Relaxed structures from a DFT study of Rh substituting for Al at the asymmetric 52.2° grain boundary (3 -4 0)/(2 -11 10) (Σ75) in CsCl-type RhAl

They can include metastable forms and reference structures, such as a clean host or a free molecule. Learned potentials proposed many of the starting structures, and made any amorphous part.

A form of the boundary (Al153Rh161), relaxed in r2SCAN:
314
Lattice="8.9356 0 0.0073 -2.9785 14.8927 -0.0069 -7.8322 12.4523 31.9774" pbc="T T T"
Rh 0 0 0
Rh 2.978 14.892 0.001
Al -1.495 12.804 0.294
Al 1.481 12.804 0.298
Al 4.458 12.802 0.295
Rh -0.006 10.719 0.615
Rh 2.971 10.717 0.618
Rh 5.953 10.717 0.617
Al -1.487 8.635 0.92
Al 1.489 8.64 0.924
Al 4.474 8.637 0.928
Rh 5.965 6.542 1.177
Rh 0.013 6.558 1.16
Rh 2.992 6.551 1.171
Al 1.505 4.46 1.45
Al 4.48 4.456 1.46
Al 7.456 4.461 1.461
Rh -0.004 2.387 1.769
Rh 2.98 2.383 1.773
Rh 5.953 2.385 1.776
Al -1.52 15.192 2.076
Al 1.476 15.189 2.088
Al 4.45 15.191 2.088
Rh -3.004 13.096 2.35
Rh -0.027 13.093 2.367
Rh 2.955 13.085 2.37
Al -1.487 10.999 2.719
Al 1.46 11.003 2.727
Al 4.477 11.003 2.726
Rh 0.012 8.927 2.99
Rh 2.993 8.936 2.996
Rh 5.979 8.921 2.996
Al -1.468 6.852 3.255
Al 1.538 6.853 3.261
Al 4.503 6.855 3.276
Rh 3.016 4.745 3.518
Rh 5.977 4.746 3.53
Rh 0.035 4.761 3.484
Al 7.421 2.649 3.923
Al 1.478 2.664 3.905
Al 4.454 2.651 3.947
Rh -3.021 15.495 4.113
Rh -0.059 15.478 4.105
Rh 2.939 15.476 4.131
Al -1.577 13.374 4.44
Al 1.422 13.383 4.453
Al 4.42 13.404 4.459
Rh -2.979 11.282 4.736
Rh -0.01 11.281 4.782
Rh 2.958 11.287 4.757
Al 1.53 9.232 5.185
Al 4.548 9.218 5.196
Rh 0.068 7.14 5.266
Rh 3.067 7.155 5.324
Rh 6.025 7.16 5.333
Al -1.459 9.27 5.252
Al -1.397 5.002 5.516
Al 1.593 5.024 5.557
Al 4.529 5.02 5.595
Rh -0.01 2.93 5.904
Rh 2.951 2.938 5.992
Rh 5.927 2.903 5.991
Al 1.322 15.744 6.235
Al -1.574 15.824 6.331
Rh -3.073 13.744 6.404
Rh -0.186 13.701 6.385
Rh 2.841 13.684 6.442
Al 4.383 15.81 6.433
Al 4.432 11.54 6.728
Al 1.473 11.585 6.943
Rh 0.115 9.448 7.287
Rh 3.072 9.504 7.267
Rh 6.166 5.237 7.441
Al -1.294 7.305 7.372
Al 1.594 7.364 7.414
Rh -2.872 9.494 7.396
Rh 0.164 5.254 7.454
Rh 3.15 5.36 7.584
Al 4.647 7.379 7.599
Al -1.022 11.532 8.112
Al 4.284 3.28 8.398
Rh 2.275 15.749 8.382
Al -2.831 17.359 8.533
Rh -3.343 12.276 8.624
Al -1.77 14.233 8.604
Al 3.218 13.083 8.715
Rh 0.742 13.503 8.729
Rh -0.485 16.39 8.709
Rh -4.139 15.105 8.827
Rh 3.692 17.86 9.144
Rh 1.562 4.319 9.505
Al -1.032 5.051 9.537
Al 1.947 9.278 9.621
Rh 0.399 7.17 9.673
Rh 5.335 5.751 9.754
Al 2.921 6.458 9.762
Al -2.091 7.844 9.868
Rh 4.43 8.537 9.941
Rh -0.479 9.863 10.159
Al -2.918 10.496 10.164
Rh 3.532 11.222 10.378
Al 1.096 11.889 10.447
Rh -1.336 12.639 10.59
Al -3.854 13.392 10.725
Al 0.123 14.803 10.735
Rh 2.588 14.091 10.825
Rh -2.329 15.461 10.921
Al -4.877 16.173 10.965
Rh 1.569 16.846 11.048
Al -0.875 17.506 11.119
Rh -3.396 18.229 11.361
Al 3.022 18.885 11.383
Rh 3.504 4.732 11.626
Al 1.011 5.452 11.61
Rh -1.485 6.138 11.771
Al 4.949 6.865 11.872
Rh 2.477 7.556 11.942
Al 0.027 8.214 11.985
Rh -2.458 8.911 12.166
Al 4.012 9.598 12.221
Rh 1.549 10.275 12.34
Al -0.912 10.967 12.402
Rh -3.381 11.678 12.546
Al 3.057 12.363 12.592
Rh 0.58 13.078 12.753
Al -1.885 13.781 12.785
Rh -4.373 14.476 12.936
Al 2.057 15.191 12.984
Rh -0.407 15.856 13.11
Al -2.888 16.542 13.171
Rh -5.387 17.237 13.31
Al 1.068 17.92 13.352
Rh -1.434 18.618 13.521
Al -3.907 19.317 13.58
Rh 2.549 20.021 13.73
Al 3.023 5.828 13.789
Rh 0.54 6.524 13.916
Al -1.939 7.22 14.025
Rh 4.51 7.917 14.138
Al 2.032 8.611 14.216
Rh -0.441 9.297 14.312
Al -2.916 9.999 14.42
Rh 3.543 10.696 14.516
Al 1.061 11.384 14.586
Rh -1.416 12.079 14.709
Al -3.897 12.777 14.793
Rh 2.558 13.473 14.904
Al 0.073 14.167 14.988
Rh -2.406 14.86 15.091
Al -4.89 15.552 15.189
Rh 1.562 16.247 15.286
Al -0.92 16.943 15.378
Rh -3.406 17.632 15.487
Al -5.884 18.329 15.566
Rh 0.567 19.025 15.672
Al -1.913 19.719 15.773
Rh -4.39 20.419 15.886
Al -6.882 21.114 15.98
Rh 2.541 6.917 16.087
Al 0.064 7.616 16.2
Rh -2.416 8.31 16.301
Al 4.035 9.006 16.407
Rh 1.557 9.703 16.487
Al -0.929 10.392 16.595
Rh -3.411 11.088 16.687
Al 3.041 11.784 16.784
Rh 0.557 12.475 16.882
Al -1.922 13.169 16.985
Rh -4.407 13.863 17.069
Al 2.048 14.559 17.18
Rh -0.433 15.256 17.264
Al -2.91 15.951 17.387
Rh -5.392 16.64 17.457
Al 1.067 17.337 17.553
Rh -1.408 18.039 17.661
Al -3.881 18.724 17.758
Rh -6.36 19.418 17.836
Al 0.09 20.115 17.948
Rh -2.389 20.812 18.057
Rh -4.398 7.315 18.243
Al -4.872 21.508 18.184
Al 2.058 8.018 18.393
Rh -0.415 8.717 18.453
Al -2.917 9.415 18.621
Rh 3.538 10.098 18.663
Al 1.039 10.794 18.802
Rh -1.442 11.479 18.863
Al -3.906 12.144 18.99
Rh 2.524 12.86 19.037
Al 0.036 13.554 19.188
Rh -2.429 14.257 19.22
Al -4.906 14.973 19.382
Rh 1.532 15.658 19.427
Al -0.937 16.368 19.572
Rh -3.398 17.06 19.633
Al -5.861 17.737 19.752
Rh 0.609 18.425 19.807
Al -1.876 19.122 19.989
Rh -4.326 19.779 20.032
Al -6.798 20.47 20.102
Rh -0.364 21.198 20.203
Rh -5.353 22.603 20.348
Al -2.86 21.884 20.364
Al -4.871 8.451 20.59
Rh 1.547 9.107 20.612
Al -0.974 9.83 20.855
Rh -3.418 10.489 20.926
Al 3.027 11.163 21.008
Rh 0.48 11.874 21.053
Rh -4.437 13.244 21.148
Al -1.972 12.532 21.239
Al 2.005 13.943 21.248
Rh -0.513 14.696 21.384
Al -2.945 15.446 21.526
Rh -5.381 16.113 21.595
Al 1.069 16.84 21.809
Rh -1.37 17.472 21.814
Rh -6.279 18.799 22.033
Al 0.242 19.491 22.106
Al -4.77 20.878 22.212
Rh -7.184 21.585 22.22
Rh -2.248 20.165 22.3
Al -3.796 18.057 22.352
Al -0.817 22.284 22.436
Rh -3.411 23.016 22.468
Rh -5.541 9.475 22.829
Rh 2.29 12.23 23.146
Rh -2.591 13.832 23.244
Rh -1.364 10.946 23.264
Al -5.067 14.252 23.258
Rh 1.494 15.059 23.349
Al 0.982 9.976 23.44
Al -0.079 13.102 23.369
Rh -4.124 11.586 23.591
Al -6.133 24.055 23.576
Al -0.828 15.803 23.861
Al -6.496 19.956 24.374
Rh -4.999 21.975 24.389
Rh -8.015 22.098 24.533
Rh -2.013 22.081 24.519
Rh 1.023 17.841 24.577
Al -3.443 19.971 24.56
Al -0.555 20.03 24.601
Rh -4.921 17.831 24.706
Rh -1.964 17.887 24.686
Al -3.322 15.75 25.03
Al -6.282 15.795 25.245
Al -6.232 11.525 25.54
Rh -4.69 13.651 25.531
Al -0.275 11.511 25.642
Rh -1.663 13.634 25.588
Rh 1.224 13.591 25.569
Al -3.172 11.592 25.738
Rh -7.776 24.432 25.982
Rh -4.8 24.397 25.981
Rh -1.839 24.405 26.069
Al -6.378 22.315 26.378
Al -3.442 22.311 26.416
Al -0.452 22.333 26.457
Rh -7.874 20.175 26.64
Rh -4.916 20.18 26.65
Al -0.39 18.065 26.722
Rh -1.917 20.195 26.708
Al -6.397 18.117 26.778
Al -3.379 18.104 26.788
Rh -4.807 16.049 27.216
Rh -1.839 16.054 27.191
Rh 1.13 16.053 27.237
Al -6.269 13.932 27.514
Al -3.271 13.952 27.52
Al -0.272 13.962 27.534
Rh -4.788 11.859 27.842
Rh 1.172 11.841 27.861
Rh -1.79 11.857 27.868
Al -6.303 24.685 28.026
Al -9.271 24.686 28.05
Al -3.327 24.672 28.068
Rh -7.826 22.589 28.443
Rh -4.865 22.59 28.455
Rh -1.884 22.574 28.489
Al -6.352 20.481 28.697
Al -3.387 20.482 28.713
Al -0.381 20.483 28.718
Rh -7.828 18.415 28.978
Rh -4.842 18.4 28.977
Rh -1.861 18.409 28.983
Al -6.326 16.333 29.247
Al -3.309 16.332 29.247
Al -0.362 16.336 29.255
Rh -7.78 14.239 29.616
Rh -1.822 14.242 29.607
Rh -4.804 14.25 29.604
Al -6.299 12.145 29.885
Al -3.325 12.146 29.885
Al -0.329 12.143 29.897
Rh -1.845 24.949 30.205
Rh -7.802 24.951 30.198
Rh -4.829 24.953 30.2
Al -9.305 22.875 30.512
Al -6.329 22.879 30.514
Al -3.354 22.875 30.523
Rh -7.814 20.793 30.797
Rh -4.841 20.784 30.802
Rh -1.862 20.778 30.813
Al -6.323 18.698 31.046
Al -3.338 18.695 31.049
Al -0.362 18.7 31.054
Rh -7.802 16.618 31.356
Rh -4.82 16.618 31.355
Rh -1.843 16.616 31.358
Al -6.307 14.533 31.678
Al -3.33 14.531 31.675
Al -0.354 14.532 31.679
Rh -7.806 27.336 31.965

A form of the boundary (Al153Rh161), relaxed in r2SCAN:
314
Lattice="8.9356 0 -0.0053 -2.9785 14.8927 0.0009 -8.0087 13.5985 31.9705" pbc="T T T"
Rh 0 0 0
Rh 2.976 14.892 0.009
Al -1.466 12.811 0.295
Al 1.512 12.813 0.299
Al 4.49 12.811 0.304
Rh 0.031 10.73 0.556
Rh 3.008 10.721 0.571
Rh 5.986 10.72 0.568
Al -1.474 8.63 0.857
Al 1.507 8.628 0.852
Al 4.485 8.627 0.859
Rh 5.946 6.549 1.208
Rh -0.016 6.553 1.195
Rh 2.969 6.554 1.197
Al 1.444 4.469 1.504
Al 4.446 4.468 1.519
Al 7.414 4.466 1.519
Rh -0.032 2.376 1.765
Rh 2.947 2.377 1.767
Rh 5.923 2.367 1.786
Al -1.484 15.175 2.076
Al 1.459 15.182 2.1
Al 4.474 15.175 2.101
Rh -2.95 13.091 2.369
Rh 0.025 13.104 2.364
Rh 3.002 13.108 2.384
Al -1.457 11.021 2.648
Al 1.551 11.022 2.651
Al 4.508 11.023 2.665
Rh 0.037 8.923 2.892
Rh 3.015 8.915 2.928
Rh 5.983 8.919 2.918
Al 1.461 6.829 3.337
Al -1.505 6.825 3.369
Al 4.454 6.829 3.363
Rh 2.916 4.761 3.523
Rh -0.054 4.758 3.56
Rh 5.914 4.755 3.587
Al 1.409 2.649 3.861
Al 4.408 2.68 3.894
Al 7.37 2.683 3.876
Rh -2.976 15.447 4.1
Rh -0.017 15.47 4.147
Rh 2.941 15.468 4.148
Rh 0.081 11.312 4.641
Al -1.439 13.427 4.572
Al 1.548 13.395 4.561
Al 4.535 13.372 4.558
Rh -2.905 11.312 4.701
Rh 3.068 11.326 4.724
Al -1.383 9.181 4.939
Al 1.575 9.187 4.952
Al 4.538 9.196 4.994
Rh -0.012 7.084 5.381
Rh 2.951 7.099 5.404
Rh 5.936 7.111 5.405
Al 1.399 5.078 5.731
Al 4.323 5.067 5.671
Rh -0.122 2.974 5.837
Rh 2.798 3.02 5.815
Al -1.566 5.093 5.887
Rh 5.8 3.014 5.991
Al 4.469 15.693 6.036
Al 1.398 15.722 6.255
Rh 0.127 13.586 6.618
Rh -2.863 13.662 6.623
Al -1.289 11.506 6.737
Rh 3.087 13.678 6.689
Al 1.605 11.532 6.838
Rh -2.763 9.429 6.866
Rh 0.172 9.473 6.853
Rh 3.114 9.515 6.949
Al 4.698 11.528 7.025
Al -1.072 15.491 7.575
Al 4.075 7.432 7.919
Rh 2.585 5.386 8.049
Rh -3.402 16.197 8.047
Al -1.866 18.193 7.997
Al 0.012 6.236 8.098
Al 3.101 16.753 8.126
Rh 0.682 17.404 8.14
Rh -1.414 4.015 8.209
Al 5.093 4.631 8.251
Rh -2.484 6.809 8.431
Rh 1.474 8.158 8.782
Al -1.167 9.003 8.862
Rh -2.245 11.692 8.855
Al 1.865 13.22 9.025
Rh 5.127 9.523 9.157
Al 2.779 10.317 9.201
Rh 0.431 11.085 9.154
Rh 4.197 12.354 9.413
Al -2.986 14.191 9.397
Rh -0.518 13.722 9.555
Rh 3.487 15.066 9.823
Al 1.011 15.741 9.857
Rh -1.415 16.532 9.992
Al -3.948 17.246 10.143
Al 0.004 18.649 10.181
Rh 0.526 4.453 10.274
Rh 2.51 17.913 10.256
Al -1.99 5.156 10.352
Rh 4.437 5.81 10.478
Al 1.983 6.489 10.49
Rh -0.541 7.197 10.688
Al -3.049 7.862 10.765
Rh 3.355 8.545 11.026
Al 0.887 9.296 10.962
Rh -1.611 9.991 11.139
Al 4.858 10.712 11.251
Rh 2.351 11.393 11.403
Al -0.113 12.063 11.388
Rh -2.56 12.756 11.55
Al 3.922 13.43 11.652
Rh 1.457 14.132 11.751
Al -1.016 14.81 11.779
Rh -3.466 15.537 11.944
Al 2.973 16.194 12.024
Rh 0.492 16.937 12.155
Al -1.987 17.638 12.186
Rh -4.471 18.345 12.345
Al 1.954 19.045 12.399
Rh -0.525 19.723 12.491
Al -0.028 5.524 12.563
Rh -2.521 6.21 12.696
Al 3.92 6.893 12.783
Rh 1.407 7.581 12.914
Al -1.057 8.298 12.957
Rh -3.541 8.973 13.136
Al 2.896 9.673 13.19
Rh 0.413 10.364 13.32
Al -2.057 11.068 13.399
Rh -4.54 11.754 13.547
Al 1.916 12.458 13.625
Rh -0.544 13.147 13.72
Al -3.012 13.837 13.787
Rh 3.443 14.54 13.922
Al 0.96 15.233 13.98
Rh -1.509 15.933 14.103
Al -3.985 16.628 14.18
Rh 2.466 17.334 14.3
Al -0.028 18.027 14.382
Rh -2.502 18.723 14.491
Al -4.992 19.421 14.595
Rh 1.454 20.11 14.685
Al -1.039 20.805 14.777
Rh -0.547 6.602 14.889
Al -3.023 7.296 14.984
Rh 3.42 7.983 15.092
Al 0.934 8.675 15.18
Rh -1.547 9.372 15.3
Al -4.029 10.063 15.393
Rh 2.414 10.76 15.497
Al -0.061 11.457 15.591
Rh -2.541 12.154 15.696
Al -5.016 12.847 15.798
Rh 1.44 13.551 15.893
Al -1.035 14.245 15.984
Rh -3.492 14.941 16.074
Al 2.964 15.644 16.168
Rh 0.489 16.337 16.27
Al -1.99 17.034 16.375
Rh -4.466 17.731 16.469
Al 1.978 18.428 16.573
Rh -0.505 19.119 16.666
Al -2.985 19.816 16.786
Rh -5.472 20.508 16.874
Al 0.972 21.195 16.983
Rh -1.504 21.89 17.077
Al -1.012 7.686 17.189
Rh -3.506 8.381 17.281
Al 2.94 9.07 17.371
Rh 0.451 9.768 17.475
Al -2.024 10.464 17.584
Rh -4.518 11.157 17.666
Al 1.934 11.863 17.786
Rh -0.543 12.558 17.864
Al -3.012 13.258 17.986
Rh -5.494 13.951 18.045
Al 0.961 14.655 18.179
Rh -1.507 15.344 18.246
Al -3.967 16.034 18.341
Rh 2.488 16.738 18.419
Al 0.005 17.424 18.567
Rh -2.465 18.127 18.646
Al -4.947 18.819 18.777
Rh 1.489 19.518 18.83
Al -0.994 20.193 19.009
Rh -3.458 20.91 19.052
Al -5.971 21.598 19.183
Rh 0.469 22.281 19.27
Al -2.024 22.967 19.403
Rh -1.527 8.769 19.475
Al -4.005 9.447 19.567
Rh 2.42 10.146 19.621
Al -0.065 10.853 19.78
Rh -2.543 11.554 19.811
Al -5.024 12.297 19.942
Rh 1.414 12.954 20.022
Al -1.036 13.681 20.187
Rh -3.509 14.36 20.215
Al -5.974 15.061 20.314
Rh 0.509 15.735 20.416
Al -1.938 16.428 20.578
Rh -4.402 17.098 20.563
Al -6.91 17.779 20.715
Rh -0.441 18.501 20.827
Rh -5.407 19.946 20.94
Al -2.939 19.195 21.004
Al 0.998 20.63 21.201
Rh -1.51 21.294 21.278
Al -4.034 22.002 21.476
Rh -6.489 22.681 21.488
Al -0.061 23.335 21.614
Rh -4.561 10.578 21.71
Rh -2.577 24.038 21.692
Al -2.056 9.842 21.785
Al 1.896 11.245 21.823
Rh -0.636 11.959 21.974
Al -3.063 12.75 22.109
Rh -5.539 13.425 22.143
Rh -1.534 14.769 22.411
Al 0.934 14.301 22.569
Rh -6.248 16.137 22.553
Rh -2.483 17.407 22.812
Al -4.831 18.174 22.765
Rh -7.179 18.968 22.809
Al -3.917 15.271 22.942
Rh 0.193 16.799 23.111
Al -0.885 19.488 23.104
Rh -3.525 20.333 23.184
Rh 0.432 21.682 23.535
Al -7.144 23.86 23.715
Rh -2.734 11.088 23.826
Al -5.153 11.738 23.84
Rh -0.637 24.476 23.757
Rh 1.351 12.295 23.919
Al -2.063 22.255 23.868
Rh -4.637 23.105 23.917
Al -0.186 10.298 23.969
Al -6.126 21.059 24.047
Al -0.98 13 24.391
Al -6.75 16.964 24.941
Rh -5.166 18.977 25.017
Al -3.656 16.959 25.128
Rh -2.223 19.019 25.113
Rh 0.712 19.062 25.1
Al -0.763 16.986 25.229
Rh -5.138 14.814 25.277
Rh 0.811 14.829 25.343
Rh -2.178 14.905 25.348
Al -3.45 12.769 25.711
Al -6.521 12.798 25.93
Rh -7.851 25.478 25.976
Al -0.486 23.398 26.08
Rh -1.93 25.517 26.129
Al -3.45 23.413 26.235
Rh -4.85 25.471 26.151
Al -6.375 23.425 26.295
Rh -7.988 21.38 26.562
Rh -5.002 21.392 26.562
Rh -2.04 21.407 26.585
Al -6.59 19.295 26.972
Al -3.626 19.305 27.014
Al -0.668 19.31 27.027
Rh -5.12 17.165 27.242
Rh -2.133 17.18 27.326
Rh 0.853 17.179 27.265
Al -6.586 15.119 27.408
Al -3.599 15.096 27.405
Al -0.613 15.065 27.394
Rh -4.992 13.023 27.818
Rh -2.034 13.021 27.819
Rh 0.924 13.044 27.866
Al -9.422 25.808 28.091
Al -6.459 25.811 28.072
Al -3.461 25.842 28.105
Rh -7.965 23.737 28.379
Rh -4.968 23.73 28.443
Rh -1.997 23.733 28.406
Al -6.505 21.662 28.603
Al -3.512 21.662 28.63
Al -0.546 21.666 28.597
Rh -8.034 19.572 29.048
Rh -5.067 19.576 29.038
Rh -2.089 19.568 29.074
Al -6.559 17.469 29.301
Al -3.602 17.47 29.315
Al -0.595 17.47 29.318
Rh -5.054 15.383 29.582
Rh -2.077 15.387 29.602
Rh 0.898 15.4 29.597
Al -6.526 13.316 29.865
Al -3.511 13.309 29.866
Al -0.568 13.316 29.89
Rh -7.974 26.125 30.18
Rh -4.999 26.114 30.199
Rh -2.019 26.115 30.201
Al -9.465 24.025 30.448
Al -6.497 24.024 30.447
Al -3.496 24.023 30.462
Rh -7.998 21.942 30.758
Rh -5.021 21.937 30.769
Rh -2.036 21.939 30.771
Al -6.537 19.864 31.107
Al -3.559 19.863 31.114
Al -0.578 19.861 31.109
Rh -8.038 17.771 31.398
Rh -5.059 17.77 31.395
Rh -2.083 17.762 31.41
Al -6.542 15.681 31.662
Al -3.564 15.679 31.667
Al -0.586 15.68 31.671
Rh -5.028 13.599 31.958

The guest in the perfect crystal (Al71Rh73), relaxed in r2SCAN:
144
Lattice="13.3204 0 0 6.6602 11.9142 0 2.6641 -5.9571 11.9884" pbc="T T T"
Rh 13.324 0.017 0.006
Rh 6.663 2.965 0.004
Rh 13.326 2.988 0.004
Rh 13.326 11.909 0.001
Al 2.002 1.493 0.671
Al 8.662 1.49 0.671
Al 8.664 4.467 0.667
Al 15.314 4.466 0.666
Al 8.598 7.448 0.699
Al 15.318 7.449 0.664
Al 8.663 10.429 0.667
Al 15.315 10.43 0.665
Rh 4.002 -0.003 1.33
Rh 10.661 0.016 1.334
Rh 4 2.967 1.334
Rh 10.661 2.985 1.332
Rh 17.262 5.917 1.313
Rh 10.668 5.964 1.326
Rh 10.668 8.934 1.326
Rh 17.262 8.98 1.313
Al 5.996 1.493 2
Al 12.656 1.49 2
Al 5.996 4.537 2
Al 12.655 4.477 2
Rh 5.996 7.449 2
Al 12.656 7.448 2
Al 12.657 10.42 2
Al 19.316 10.359 2
Rh 7.991 -0.003 2.668
Rh 14.651 0.016 2.666
Rh 7.991 2.967 2.666
Rh 14.65 2.985 2.669
Rh 8.05 5.916 2.687
Rh 14.644 5.963 2.673
Rh 14.644 8.933 2.674
Rh 8.05 8.98 2.687
Al 3.338 -1.484 3.334
Al 9.988 -1.484 3.332
Al 3.33 1.489 3.328
Al 9.989 1.493 3.329
Al 9.997 4.466 3.335
Al 16.649 4.467 3.332
Al 9.994 7.448 3.335
Al 16.714 7.449 3.301
Rh 5.326 -0.006 3.996
Rh 11.989 0.017 3.996
Rh 5.328 2.966 3.994
Rh 11.986 2.988 3.999
Rh 11.988 5.962 4.003
Rh 11.988 8.934 4.002
Rh 18.63 5.918 4.054
Rh 18.63 8.983 4.055
Al 7.296 7.449 4.605
Al 7.326 -1.491 4.663
Al 13.988 -1.483 4.667
Al 7.324 1.49 4.66
Al 13.984 1.492 4.662
Al 7.327 4.466 4.667
Al 13.985 4.474 4.665
Al 13.991 7.448 4.664
Rh 9.322 0.004 5.33
Rh 15.983 0.005 5.331
Rh 9.323 2.978 5.333
Rh 15.981 2.979 5.329
Rh 9.328 5.96 5.346
Rh 15.972 5.961 5.334
Rh 9.328 8.936 5.344
Rh 15.972 8.936 5.336
Al 4.659 -1.491 5.996
Al 11.321 -1.482 6.003
Al 4.664 1.491 5.99
Al 11.324 1.491 5.992
Al 11.319 4.473 5.998
Al 17.981 4.466 6.001
Al 11.319 7.448 6
Al 17.982 7.449 6.001
Rh 6.657 -2.977 6.665
Rh 13.329 -2.976 6.675
Rh 6.658 0.001 6.656
Rh 13.324 0.006 6.664
Rh 6.661 2.977 6.659
Rh 13.321 2.982 6.661
Rh 6.669 5.961 6.674
Rh 13.316 5.96 6.667
Al 8.657 -1.487 7.327
Al 15.321 -1.489 7.329
Al 8.657 1.489 7.329
Al 15.32 1.493 7.327
Al 8.658 4.469 7.331
Al 15.319 4.473 7.325
Al 8.658 7.45 7.327
Al 15.318 7.448 7.327
Rh 3.999 -2.978 8.001
Rh 10.656 -2.977 7.999
Rh 3.996 0.003 7.987
Rh 10.66 0.002 7.989
Rh 10.659 2.979 7.991
Rh 17.318 2.982 7.985
Rh 10.658 5.958 8.003
Rh 17.317 5.961 7.998
Al 5.995 -1.485 8.659
Al 12.658 -1.487 8.661
Al 5.998 1.49 8.661
Al 12.658 1.492 8.661
Al 12.656 4.466 8.663
Al 19.318 4.47 8.657
Al 12.656 7.447 8.661
Al 19.319 7.45 8.659
Rh 7.991 -2.981 9.325
Rh 14.658 -2.975 9.332
Rh 7.987 0.002 9.313
Rh 14.659 0.003 9.323
Rh 7.987 2.979 9.314
Rh 14.66 2.98 9.321
Rh 14.655 5.958 9.327
Rh 21.315 5.962 9.329
Al 3.332 -4.466 9.998
Al 9.992 -4.466 9.996
Al 9.995 -1.492 9.986
Al 16.657 -1.484 9.992
Al 9.993 1.491 9.987
Al 16.657 1.491 9.988
Al 9.995 4.474 9.987
Al 16.656 4.467 9.99
Rh 5.328 0.003 10.644
Rh 18.648 2.98 10.642
Rh 5.332 -2.979 10.657
Rh 11.994 -2.979 10.658
Rh 12.004 0.003 10.652
Rh 12.004 2.978 10.654
Rh 11.995 5.961 10.66
Rh 18.653 5.962 10.655
Al 7.332 -4.467 11.327
Al 13.992 -4.464 11.328
Al 7.328 -1.491 11.321
Al 13.99 -1.483 11.325
Al 13.985 1.491 11.324
Al 13.991 4.466 11.323
Al 20.649 4.473 11.322
Al 7.36 1.491 11.383
Rh 9.345 -0.043 11.933
Rh 9.346 3.022 11.933
Rh 15.988 0.006 11.986
Rh 15.988 2.977 11.985
